Relaxed structures: Fm-3m SrO(100) on P63mc CdSe(10-10)

7 cells of SrO(100) on 3 of CdSe(10-10), with [01-3] along [1-21-3]; the film is strained by +1.7% and −3.0% in the plane and +0.5% along its normal. The learned potential PET-MAD placed the film on the substrate, for up to three pairs of terminations. DFT then relaxed up to 6 Å on each side of the interface, with the rest of the substrate held and the rest of the film rigid, and the same atoms of each slab alone.

The interface (36 Cd, 49 O, 36 Se and 49 Sr atoms), relaxed in r2SCAN+rVV10:
170
Lattice="4.3285 7.0487 0 -8.6569 7.0487 0 0 0 51.84" pbc="T T F"
Se -2.165 4.154 6.737
Se 2.163 4.154 6.737
Se -2.165 11.203 6.737
Cd -6.49 6.535 7.574
Cd -2.161 6.535 7.574
Cd 2.167 6.535 7.574
Cd -4.328 3.524 8.085
Cd 0 3.524 8.085
Cd -4.328 10.572 8.085
Se 0.001 0.805 8.205
Se -4.327 7.853 8.205
Se 0.001 7.853 8.205
Se -4.329 4.354 10.639
Se -0.001 4.354 10.639
Se -4.329 11.402 10.639
Cd -4.328 7.003 10.724
Cd 0.001 7.003 10.724
Cd -4.328 14.052 10.724
Cd -2.164 3.523 11.917
Cd 2.164 3.523 11.917
Se -6.493 7.919 11.917
Se -2.164 7.919 11.917
Se 2.164 7.919 11.917
Cd -2.164 10.571 11.917
Se -2.164 4.394 14.416
Se 2.164 4.394 14.416
Cd -6.493 7.047 14.416
Cd -2.164 7.047 14.416
Cd 2.164 7.047 14.416
Se -2.164 11.443 14.416
Se 0 0.87 15.665
Cd 0 3.523 15.665
Se -4.329 7.919 15.665
Se 0 7.919 15.665
Cd -4.329 10.571 15.665
Cd 0 10.571 15.665
Se -4.329 4.394 18.164
Se 0 4.394 18.164
Cd -4.329 7.047 18.164
Cd 0 7.047 18.164
Cd 4.328 7.047 18.164
Se -4.329 11.443 18.164
Cd -2.164 3.523 19.414
Cd 2.164 3.523 19.414
Se -6.493 7.919 19.414
Se -2.164 7.919 19.414
Se 2.164 7.919 19.414
Cd -2.164 10.571 19.414
Se -2.164 4.394 21.913
Se 2.164 4.394 21.913
Cd -6.493 7.047 21.913
Cd -2.164 7.047 21.913
Cd 2.164 7.047 21.913
Se -2.164 11.443 21.913
Se -4.335 8.033 23.006
Se 0.005 7.999 23.011
Cd 0.03 3.462 23.113
Se -0.006 0.822 23.153
Cd -4.358 3.585 23.174
Cd -4.325 10.686 23.325
Cd 0.063 7.055 25.436
Cd -4.396 7.168 25.453
Se 0.155 4.406 25.64
Se -4.436 4.446 25.707
Cd -8.598 7.013 25.674
Se -4.191 11.384 25.936
Cd -2.137 3.358 26.085
Se -2.149 7.63 26.627
Se 2.136 7.931 26.738
Se -6.46 7.912 26.818
Cd -1.979 10.175 27.095
Cd -6.456 10.578 27.114
O 2.003 4.052 29.259
O -1.725 10.238 29.3
Sr -5.408 5.744 29.472
Sr -0.519 4.629 29.559
Sr 2.616 6.669 29.577
Sr -2.345 7.556 29.645
Sr 0.804 9.604 29.567
O -2.969 5.073 29.72
Sr -7.329 8.543 29.688
Sr -4.189 10.654 29.658
O -1.074 2.141 29.796
O 0.14 7.103 29.813
O -4.763 8.18 29.847
O -3.602 13.13 29.804
Sr -1.113 2.095 32.213
Sr 1.984 4.103 32.223
O -0.452 4.594 32.164
Sr -2.964 5.099 32.178
O -5.429 5.582 32.171
O 2.606 6.577 32.188
Sr 0.139 7.119 32.212
O -2.323 7.664 32.215
Sr -4.803 8.113 32.232
O -7.28 8.67 32.221
O 0.723 9.654 32.162
Sr -1.707 10.161 32.192
O -4.194 10.655 32.173
Sr -3.569 13.163 32.217
O -1.1 2.089 34.782
O 1.992 4.103 34.782
Sr -0.481 4.606 34.782
O -2.955 5.11 34.782
Sr -5.428 5.613 34.782
Sr 2.611 6.62 34.782
O 0.137 7.124 34.782
Sr -2.336 7.627 34.782
O -4.81 8.13 34.782
Sr -7.283 8.634 34.782
Sr 0.755 9.641 34.782
O -1.718 10.144 34.782
Sr -4.191 10.648 34.782
O -3.573 13.165 34.782
Sr -1.1 2.089 37.37
Sr 1.992 4.103 37.37
O -0.481 4.606 37.37
Sr -2.955 5.11 37.37
O -5.428 5.613 37.37
O 2.611 6.62 37.37
Sr 0.137 7.124 37.37
O -2.336 7.627 37.37
Sr -4.81 8.13 37.37
O -7.283 8.634 37.37
O 0.755 9.641 37.37
Sr -1.718 10.144 37.37
O -4.191 10.648 37.37
Sr -3.573 13.165 37.37
O -1.1 2.089 39.958
O 1.992 4.103 39.958
Sr -0.481 4.606 39.958
O -2.955 5.11 39.958
Sr -5.428 5.613 39.958
Sr 2.611 6.62 39.958
O 0.137 7.124 39.958
Sr -2.336 7.627 39.958
O -4.81 8.13 39.958
Sr -7.283 8.634 39.958
Sr 0.755 9.641 39.958
O -1.718 10.144 39.958
Sr -4.191 10.648 39.958
O -3.573 13.165 39.958
Sr -1.1 2.089 42.545
Sr 1.991 4.103 42.545
O -0.483 4.604 42.544
Sr -2.955 5.11 42.545
O -5.43 5.611 42.544
O 2.608 6.618 42.544
Sr 0.136 7.124 42.545
O -2.338 7.625 42.544
Sr -4.81 8.131 42.545
O -7.285 8.632 42.544
O 0.753 9.639 42.544
Sr -1.719 10.145 42.545
O -4.193 10.646 42.544
Sr -3.574 13.166 42.545
O -1.101 2.081 45.032
O 1.99 4.095 45.032
O -2.956 5.102 45.032
O 0.136 7.116 45.032
O -4.811 8.123 45.032
O -1.72 10.137 45.032
O -3.575 13.158 45.032
Sr -0.482 4.603 45.105
Sr -5.429 5.61 45.105
Sr 2.609 6.617 45.105
Sr -2.337 7.624 45.105
Sr -7.284 8.631 45.105
Sr 0.754 9.638 45.105
Sr -4.192 10.645 45.105

The strained slab of Fm-3m SrO(100) alone (49 O and 49 Sr atoms), relaxed in r2SCAN+rVV10:
98
Lattice="4.3285 7.0487 0 -8.6569 7.0487 0 0 0 28.8" pbc="T T F"
O -1.101 2.086 6.741
O 1.991 4.1 6.741
Sr -0.483 4.605 6.681
O -2.956 5.107 6.741
Sr -5.429 5.612 6.681
Sr 2.609 6.619 6.681
O 0.136 7.121 6.741
Sr -2.338 7.626 6.681
O -4.811 8.128 6.741
Sr -7.285 8.633 6.681
Sr 0.754 9.64 6.681
O -1.719 10.142 6.741
Sr -4.193 10.647 6.681
O -3.575 13.162 6.741
Sr -1.101 2.088 9.235
Sr 1.991 4.102 9.235
O -0.483 4.605 9.209
Sr -2.956 5.109 9.235
O -5.429 5.612 9.209
O 2.609 6.619 9.209
Sr 0.136 7.123 9.235
O -2.338 7.626 9.209
Sr -4.811 8.13 9.235
O -7.284 8.633 9.209
O 0.754 9.64 9.209
Sr -1.719 10.144 9.235
O -4.193 10.647 9.209
Sr -3.574 13.165 9.235
O -1.1 2.089 11.812
O 1.992 4.103 11.812
Sr -0.482 4.607 11.812
O -2.955 5.11 11.812
Sr -5.429 5.614 11.812
Sr 2.61 6.62 11.812
O 0.136 7.124 11.812
Sr -2.337 7.628 11.812
O -4.81 8.131 11.812
Sr -7.284 8.634 11.812
Sr 0.755 9.641 11.812
O -1.718 10.145 11.812
Sr -4.192 10.648 11.812
O -3.574 13.166 11.812
Sr -1.1 2.089 14.4
Sr 1.992 4.103 14.4
O -0.482 4.607 14.4
Sr -2.955 5.11 14.4
O -5.429 5.614 14.4
O 2.61 6.62 14.4
Sr 0.136 7.124 14.4
O -2.337 7.628 14.4
Sr -4.81 8.131 14.4
O -7.284 8.634 14.4
O 0.755 9.641 14.4
Sr -1.718 10.145 14.4
O -4.192 10.648 14.4
Sr -3.574 13.166 14.4
O -1.1 2.089 16.988
O 1.992 4.103 16.988
Sr -0.482 4.607 16.988
O -2.955 5.11 16.988
Sr -5.429 5.614 16.988
Sr 2.61 6.62 16.988
O 0.136 7.124 16.988
Sr -2.337 7.628 16.988
O -4.81 8.131 16.988
Sr -7.284 8.634 16.988
Sr 0.755 9.641 16.988
O -1.718 10.145 16.988
Sr -4.192 10.648 16.988
O -3.574 13.166 16.988
Sr -1.101 2.09 19.576
Sr 1.991 4.104 19.576
O -0.484 4.605 19.574
Sr -2.956 5.111 19.576
O -5.431 5.612 19.574
O 2.608 6.619 19.574
Sr 0.136 7.124 19.576
O -2.339 7.626 19.574
Sr -4.811 8.131 19.576
O -7.286 8.633 19.574
O 0.753 9.639 19.574
Sr -1.719 10.145 19.576
O -4.194 10.646 19.574
Sr -3.574 13.166 19.576
O -1.102 2.082 22.062
O 1.99 4.096 22.062
Sr -0.483 4.604 22.135
O -2.957 5.103 22.062
Sr -5.43 5.611 22.135
Sr 2.609 6.617 22.135
O 0.135 7.117 22.062
Sr -2.338 7.625 22.135
O -4.812 8.124 22.062
Sr -7.285 8.631 22.135
Sr 0.754 9.638 22.135
O -1.72 10.137 22.062
Sr -4.193 10.645 22.135
O -3.575 13.158 22.062
